Relaxed surfaces of PbO2 (I41/amd)

Miller indices refer to the conventional cell with roughly a = 4.2 Å, c = 10.8 Å. A slab's termination, or an adsorbate's site, needn't be the most stable one. Unless it was free, the lattice is the bulk crystal's, which may come from another functional.

A (101) slab (16 O and 8 Pb atoms), relaxed in r2SCAN:
24
Lattice="4.2293 0 0 -2.1147 5.7715 0 0 0 28.8001" pbc="T T F"
O 2.115 2.544 7.256
O 0 4.977 8.01
Pb 2.115 4.375 8.18
O 0 0.627 8.823
Pb 2.115 1.197 8.932
O 2.115 3.158 9.924
O 2.115 0.743 11.095
Pb 2.115 2.714 12.028
O 0 3.186 12.206
O 2.115 4.77 12.731
Pb 0 5.236 12.873
O 2.115 1.427 13.748
O 0 4.867 15.052
Pb 2.115 1.057 15.927
O 0 1.524 16.069
O 2.115 3.107 16.594
Pb 0 3.579 16.772
O 0 5.551 17.705
O 0 3.135 18.876
Pb 0 5.096 19.868
O 2.115 5.666 19.977
Pb 0 1.918 20.62
O 2.115 1.317 20.79
O 0 3.75 21.544

A (102) slab (56 O and 28 Pb atoms), relaxed in r2SCAN with the first 32 atoms held:
84
Lattice="8.4587 0 0 4.2293 13.6713 0 0 0 26.0492" pbc="T T F"
Pb 2.115 0.507 10.851
Pb 6.344 0.507 10.851
Pb 6.344 10.761 10.851
Pb 10.573 10.761 10.851
O 4.229 6.939 11.169
O 8.459 6.939 11.169
O 4.229 10.357 11.169
O 8.459 10.357 11.169
O 6.344 9.055 12.194
O 10.573 9.055 12.194
O 6.344 12.473 12.194
O 10.573 12.473 12.194
Pb 4.229 5.234 12.512
Pb 8.459 5.234 12.512
Pb 4.229 8.651 12.512
Pb 8.459 8.651 12.512
O 2.115 1.412 12.83
O 6.344 1.412 12.83
O 2.115 4.829 12.83
O 6.344 4.829 12.83
O 4.229 3.528 13.855
O 8.459 3.528 13.855
O 4.229 6.946 13.855
O 8.459 6.946 13.855
Pb 2.115 3.124 14.173
Pb 6.344 3.124 14.173
Pb 6.344 13.378 14.173
Pb 10.573 13.378 14.173
O 4.229 9.556 14.492
O 8.459 9.556 14.492
O 4.229 12.973 14.492
O 8.459 12.973 14.492
O 4.4 11.888 7.033
O 8.288 11.887 7.032
Pb 6.345 8.235 7.396
Pb 10.573 11.897 7.399
Pb 6.344 11.752 7.534
O 4.07 7.524 7.699
O 8.62 7.523 7.7
O 4.248 4.177 7.875
O 8.444 4.176 7.874
Pb 10.574 8.05 8.148
O 6.345 6.528 8.825
O 6.344 9.923 8.82
O 10.574 10.003 8.767
O 6.343 1.958 9.192
Pb 4.239 2.651 9.23
Pb 8.449 2.651 9.229
Pb 4.315 5.894 9.195
Pb 8.375 5.894 9.195
O 2.115 2.035 9.265
O 2.116 6.285 9.281
O 10.572 12.489 9.54
O 6.346 12.523 9.559
O 4.234 1.012 10.575
O 8.454 1.01 10.571
O 4.366 4.255 10.621
O 8.316 4.256 10.619
O 6.204 1.427 15.526
O 2.211 1.455 15.541
O 6.329 11.76 15.629
Pb 4.232 11.225 15.813
Pb 8.456 11.221 15.796
O 10.568 11.853 15.755
O 6.157 7.274 15.949
Pb 4.056 7.931 15.895
Pb 8.223 7.918 15.901
O 2.444 4.189 16.016
O 7.029 3.998 16.061
O 10.352 7.425 16.216
Pb 6.046 5.497 17.171
O 4.111 9.686 17.176
O 8.254 9.693 17.167
Pb 1.831 5.688 17.401
O 4.065 6.352 17.405
Pb 6.915 2.216 17.458
Pb 3.107 2.693 17.516
O 8.144 6.298 17.471
O 7.638 13.307 17.664
O 5.149 3.602 17.914
O 4.996 13.236 17.899
O 4.174 0.479 18.185
O 1.797 0.026 18.393
O 1.933 4.133 18.72

A (213) slab (28 O and 14 Pb atoms), relaxed in r2SCAN:
42
Lattice="6.1467 0 0 1.455 9.3445 0 0 0 26.9003" pbc="T T F"
O 3.172 8.275 7.252
O 4.747 0.207 7.683
Pb 4.885 8.005 8.383
Pb 1.816 9.116 8.673
O 1.58 4.453 8.948
O 4.638 5.898 9.103
O 6.744 7.503 9.365
O 3.621 8.895 9.86
Pb 3.324 4.398 10.015
Pb 6.481 5.594 10.286
O 6.192 1.06 10.465
O 3.082 2.379 10.884
O 5.186 3.996 10.949
O 2.191 5.499 11.432
Pb 1.849 0.735 11.631
Pb 4.932 2.056 11.943
O 6.056 6.657 12.202
O 3.766 0.344 12.551
O 2.942 8.236 12.735
O 0.654 1.909 13.004
Pb 1.77 6.49 13.301
Pb 4.867 7.79 13.599
O 4.527 3.027 13.896
O 3.695 6.044 14.165
O 1.416 4.592 14.35
O 6.728 7.624 14.698
Pb 6.397 2.88 14.958
Pb 3.333 4.2 15.269
O 4.445 8.781 15.469
O 6.142 0.94 15.951
O 2.1 2.557 16.016
O 5.136 3.875 16.435
Pb 6.302 8.686 16.614
Pb 1.858 0.538 16.886
O 3.015 5.385 17.04
O 6.04 6.777 17.535
O 1.999 8.382 17.797
O 3.602 0.483 17.953
Pb 4.821 5.164 18.227
Pb 1.752 6.275 18.517
O 6.582 4.728 19.218
O 3.465 6.005 19.648

A (118) slab (36 O and 18 Pb atoms), relaxed in r2SCAN with the first 24 atoms held:
54
Lattice="5.9812 0 0 2.9906 13.1124 0 0 0 26.3417" pbc="T T F"
O 4.486 6.502 10.884
Pb 5.981 4.928 11.027
O 4.486 3.353 11.171
O 2.991 11.695 11.497
Pb 7.476 10.12 11.64
O 2.991 8.545 11.783
O 1.495 3.774 12.109
Pb 2.991 2.199 12.252
O 1.495 0.625 12.395
O 5.981 8.966 12.722
Pb 4.486 7.391 12.865
O 5.981 5.817 13.008
O 4.486 1.046 13.334
Pb 2.991 12.584 13.477
O 7.476 11.009 13.62
O 2.991 6.238 13.946
Pb 1.495 4.663 14.089
O 2.991 3.088 14.233
O 4.486 11.43 14.559
Pb 5.981 9.855 14.702
O 4.486 8.28 14.845
O 5.981 3.51 15.171
Pb 4.486 1.935 15.314
O 5.981 0.36 15.457
O 6.69 10.909 7.483
O 4.079 1.076 7.648
O 3.947 8.538 8.538
Pb 7.716 12.383 8.542
O 3.823 11.659 8.733
Pb 5.362 10.001 8.809
O 5.731 4.133 8.964
Pb 4.539 2.483 9.16
O 1.536 5.885 9.794
O 5.606 0.737 9.854
Pb 2.769 7.464 9.921
O 7.039 9.02 9.866
O 2.743 1.547 10.171
O 6.198 11.568 10.245
Pb 4.461 12.958 10.4
Pb 3.015 7.017 15.941
O 7.26 8.406 16.097
O 1.742 5.315 16.171
Pb 4.707 12.511 16.421
O 2.95 0.977 16.548
O 4.861 6.126 16.488
O 6.419 10.955 16.475
Pb 5.928 4.38 17.182
O 4.736 2.729 17.378
Pb 8.096 9.974 17.533
O 3.653 8.316 17.609
Pb 5.741 7.592 17.8
O 3.529 11.437 17.804
O 6.388 5.786 18.694
O 6.767 9.066 18.859

A (112) slab (20 O and 10 Pb atoms), relaxed in r2SCAN:
30
Lattice="5.9812 0 0 0 6.1467 0 0 0 26.9833" pbc="T T F"
O 4.532 1.544 7.233
O 5.935 4.618 7.233
Pb 5.796 0.21 8.341
Pb 4.671 3.283 8.341
O 0.057 2.063 9.432
O 4.429 5.136 9.432
O 2.992 2.922 9.757
O 1.494 5.995 9.757
Pb 1.578 1.694 10.894
Pb 2.908 4.767 10.894
O 3.02 0.505 11.946
O 1.466 3.578 11.946
O 0.045 1.356 12.444
O 4.441 4.429 12.444
Pb 4.538 0.163 13.492
Pb 5.929 3.237 13.492
O 4.441 2.044 14.539
O 0.045 5.118 14.539
O 1.466 2.895 15.038
O 3.02 5.969 15.038
Pb 2.908 1.706 16.09
Pb 1.578 4.78 16.09
O 1.494 0.478 17.226
O 2.992 3.552 17.226
O 4.429 1.337 17.552
O 0.057 4.411 17.552
Pb 5.796 0.117 18.642
Pb 4.671 3.19 18.642
O 5.935 1.856 19.75
O 4.532 4.929 19.75

A (109) slab (72 O and 36 Pb atoms), relaxed in r2SCAN with the first 40 atoms held:
108
Lattice="8.4587 0 0 -2.1147 19.7751 0 0 0 24.7567" pbc="T T F"
O 2.115 8.153 10.656
O 6.344 8.153 10.656
O 0 17.023 10.943
O 4.229 17.023 10.943
Pb 0 19.198 10.864
Pb 4.229 19.198 10.864
O 0 10.468 11.071
O 4.229 10.468 11.071
Pb 0 8.293 11.151
Pb 4.229 8.293 11.151
O 2.115 19.338 11.359
O 6.344 19.338 11.359
O 2.115 4.083 11.804
O 6.344 4.083 11.804
Pb 0 15.128 12.012
Pb 4.229 15.128 12.012
O 0 12.953 12.091
O 4.229 12.953 12.091
O 0 6.398 12.22
O 4.229 6.398 12.22
Pb 0 4.223 12.299
Pb 4.229 4.223 12.299
O 2.115 15.268 12.507
O 6.344 15.268 12.507
O 2.115 0.013 12.953
O 6.344 0.013 12.953
O 0 8.883 13.24
O 4.229 8.883 13.24
Pb 0 11.057 13.161
Pb 4.229 11.057 13.161
Pb 0 0.152 13.448
Pb 4.229 0.152 13.448
O 0 2.327 13.368
O 4.229 2.327 13.368
O 2.115 11.197 13.656
O 6.344 11.197 13.656
O 0 15.717 14.101
O 4.229 15.717 14.101
Pb 0 6.987 14.309
Pb 4.229 6.987 14.309
O 0.006 0.218 6.947
Pb 6.359 11.004 7.319
O 2.053 8.809 7.374
O 6.446 8.886 7.353
O 2.445 2.626 7.576
O 6.147 2.688 7.569
Pb 1.779 0.746 7.865
Pb 6.711 0.777 7.896
O 4.069 11.447 7.975
O 0.168 11.477 7.972
Pb 2.116 10.673 8.191
O 2.221 5.197 8.322
O 6.35 16.726 8.309
O 6.185 5.303 8.396
O 2.124 16.045 8.368
Pb 6.343 7.317 8.633
Pb 2.115 7.179 8.708
O 0.289 18.67 8.678
O 3.964 18.685 8.675
Pb 0.015 16.439 8.857
Pb 4.23 16.441 8.856
O 4.207 7.602 9.12
O 0.016 7.428 9.179
O 6.347 12.064 9.341
Pb 2.139 3.533 9.612
Pb 6.33 3.594 9.6
O 2.118 12.031 9.818
O 1.76 1.333 9.914
O 6.658 1.354 9.938
O -0.114 14.523 9.87
O 4.354 14.52 9.872
Pb -0.075 12.359 9.996
Pb 4.31 12.353 9.993
O 0.006 3.812 10.13
O 4.231 3.517 10.235
O -0.001 4.828 14.424
O 4.146 4.817 14.448
O 2.127 18.057 14.449
O 2.116 7.397 14.535
O 6.347 18.065 14.456
Pb 2.115 15.842 14.694
Pb 6.343 15.807 14.69
O 6.339 7.249 14.914
O 0.016 11.847 15.159
O 4.206 11.576 15.254
Pb 4.511 2.918 15.448
Pb -0.212 2.919 15.453
O 0.104 0.805 15.6
O 4.384 0.768 15.59
Pb 2.126 12.129 15.621
Pb 6.342 11.987 15.686
O 6.091 13.985 15.79
O 2.147 14.107 15.936
O 6.375 3.294 16.282
Pb 2.112 8.659 16.255
O 0.164 7.812 16.378
O 4.065 7.848 16.378
O 1.677 3.695 16.501
Pb 2.222 18.609 16.548
Pb 6.444 18.593 16.555
O 2.629 2.828 16.743
O 6.458 16.512 16.704
O 2.176 16.558 16.741
Pb 6.356 8.297 16.889
O 6.527 10.396 16.954
O 2.027 10.536 17.015
O 0.082 18.94 17.065
O 4.347 18.935 17.088

A (312) slab (32 O and 16 Pb atoms), relaxed in r2SCAN:
48
Lattice="6.1467 0 0 0.3267 12.0415 0 0 0 25.8515" pbc="T T F"
O 1.626 3.787 7.131
Pb 3.389 4.378 7.903
O 5.135 5.362 8.074
O 4.663 2.688 8.235
O 3.405 11.94 8.57
Pb 0.314 3.818 8.901
Pb 4.808 0.79 9.246
O 0.559 1.741 9.619
O 6.435 11.151 9.606
O 2.204 4.632 9.653
O 4.841 8.277 9.817
Pb 1.821 0.069 10.285
Pb 0.391 9.172 10.563
O 1.626 7.42 10.921
O 2.303 10.017 10.915
O 3.631 1.067 10.998
O 6.054 4.459 10.984
Pb 3.557 8.303 11.509
Pb 1.779 5.361 11.659
O 3.724 6.209 12.067
O 5.335 9.402 12.292
O 1.393 0.579 12.417
O 2.905 3.674 12.484
Pb 4.878 4.533 12.803
Pb 3.214 1.607 13.048
O 5.187 2.465 13.368
O 0.552 5.56 13.435
O 3.083 8.778 13.56
O 4.694 11.972 13.785
Pb 0.166 0.778 14.193
Pb 4.862 9.878 14.343
O 2.038 1.68 14.867
O 4.461 5.072 14.854
O 6.116 8.163 14.936
O 0.646 10.761 14.93
Pb 1.881 9.009 15.288
Pb 6.271 6.07 15.567
O 3.578 9.904 16.034
O 5.888 1.508 16.199
O 1.386 4.398 16.233
O 1.984 7.03 16.245
Pb 3.283 5.349 16.605
Pb 1.631 2.321 16.951
O 5.013 6.241 17.281
O 3.429 3.451 17.617
O 2.957 0.777 17.778
Pb 4.703 1.762 17.949
O 0.319 2.352 18.72

A (102) slab (28 O and 14 Pb atoms), relaxed in r2SCAN with the first 14 atoms held:
42
Lattice="4.2293 0 0 0 13.6713 0 0 0 25.7309" pbc="T T F"
O 2.115 1.205 10.851
O 2.115 11.459 10.851
O 0 9.342 11.876
O 0 12.76 11.876
Pb 2.115 2.911 12.194
Pb 2.115 13.164 12.194
O 0 3.315 12.512
O 0 6.732 12.512
O 2.115 1.198 13.537
O 2.115 4.616 13.537
Pb 0 5.02 13.855
Pb 0 8.438 13.855
O 2.115 8.842 14.173
O 2.115 12.26 14.173
Pb 0.069 0.067 7.035
O 2.063 3.926 7.537
O 2.166 0.186 7.867
Pb 2.422 10.825 7.957
O 0.036 1.82 8.377
O 0.059 11.882 8.556
Pb 2.156 2.12 8.828
Pb 1.915 5.411 8.915
O 4.042 6.109 8.937
O 3.754 9.394 9.233
O 1.905 7.148 10.197
O 2.105 3.811 10.272
Pb 4.006 7.633 10.503
Pb 0.021 11.047 10.598
O 0.025 6.717 15.228
O 4.227 10.017 15.361
Pb 2.112 10.597 15.492
Pb 2.11 0.237 15.574
O 4.225 0.768 15.831
O 0.018 4.095 15.779
O 2.11 12.139 16.853
O 2.11 1.827 17.105
Pb 4.221 2.457 17.13
Pb 0.122 5.751 17.233
O 2.001 7.675 17.792
O 2.299 6.298 18.021
O 0.697 7.783 18.095
O 0.017 4.007 18.49

A (103) slab (40 O and 20 Pb atoms), relaxed in r2SCAN with the first 24 atoms held:
60
Lattice="4.2293 0 0 0 16.6235 0 0 0 28.0827" pbc="T T F"
Pb 0 6.939 11.701
Pb 2.115 15.251 11.701
O 2.115 7.272 12.094
O 0 15.583 12.094
O 0 4.993 12.675
O 2.115 13.305 12.675
O 0 2.309 12.777
O 2.115 10.62 12.777
O 2.115 0.03 13.358
O 0 8.342 13.358
Pb 0 0.362 13.751
Pb 2.115 8.674 13.751
Pb 0 3.711 14.434
Pb 2.115 12.023 14.434
O 2.115 4.044 14.827
O 0 12.355 14.827
O 0 1.765 15.408
O 2.115 10.077 15.408
O 2.115 7.392 15.51
O 0 15.704 15.51
O 0 5.114 16.091
O 2.115 13.425 16.091
Pb 2.115 5.446 16.483
Pb 0 13.758 16.483
O 0 8.931 7.344
O 2.115 0.571 7.352
O 2.115 5.67 7.542
O 0 14.613 8.014
O 2.115 4.52 8.089
Pb 0 6.883 8.199
Pb 2.115 15.209 8.263
Pb 2.115 1.782 9.008
Pb 0 10.112 9.018
O 0 2.385 9.183
O 2.115 10.707 9.18
O 0 5.53 10.024
O 0 8.201 9.975
O 2.115 13.843 10.025
O 2.115 16.534 10.016
O 2.115 3.118 10.685
O 0 11.45 10.671
Pb 0 3.594 10.997
Pb 2.115 11.929 11.002
Pb 0 0.454 17.16
Pb 2.115 8.828 17.157
O 2.115 0.95 17.463
O 0 9.24 17.55
O 2.115 6.908 18.116
O 0 12.477 18.176
O 0 15.168 18.163
O 2.115 4.253 18.378
O 2.115 9.958 19.043
O 0 1.698 19.087
Pb 2.115 2.252 19.164
Pb 0 10.621 19.183
Pb 0 13.817 19.929
Pb 2.115 5.812 19.958
O 2.115 14.401 20.208
O 0 5.787 20.497
O 0 11.821 20.842

A (312) slab (32 O and 16 Pb atoms), relaxed in r2SCAN:
48
Lattice="6.1467 0 0 0.3267 12.0415 0 0 0 24.5537" pbc="T T F"
O 0.187 1.994 6.946
O 4.883 11.2 7.21
Pb 1.763 2.857 7.858
Pb 0.485 12.037 7.906
O 3.445 3.895 8.164
O 1.784 10.291 8.177
O 2.05 0.836 8.515
O 6.21 7.385 8.578
Pb 3.662 11.213 8.983
Pb 1.787 8.341 9.176
O 3.052 6.64 9.643
O 5.169 0.109 9.706
O 1.232 3.725 9.734
O 3.707 9.18 9.659
Pb 3.191 4.566 10.283
Pb 4.963 7.524 10.334
O 5.075 5.452 10.913
O 0.621 8.672 10.917
O 4.359 2.865 11.021
O 3.217 11.786 11.102
Pb 0.125 3.765 11.564
Pb 4.674 0.801 11.704
O 0.475 1.671 11.99
O 1.994 4.783 12.104
O 4.643 8.08 12.45
O 6.162 11.192 12.563
Pb 1.636 0.02 12.849
Pb 0.365 9.098 12.989
O 3.42 1.077 13.452
O 2.278 9.998 13.533
O 6.015 4.191 13.637
O 1.562 7.412 13.64
Pb 1.674 5.339 14.22
Pb 3.445 8.297 14.271
O 1.141 0.713 14.848
O 5.404 9.138 14.82
O 2.93 3.683 14.895
O 3.585 6.223 14.911
Pb 4.85 4.522 15.378
Pb 2.974 1.65 15.571
O 0.427 5.478 15.975
O 4.586 12.027 16.039
O 4.853 2.572 16.377
O 3.192 8.969 16.39
Pb 6.152 0.826 16.647
Pb 4.874 10.006 16.695
O 1.753 1.663 17.344
O 0.303 10.869 17.608
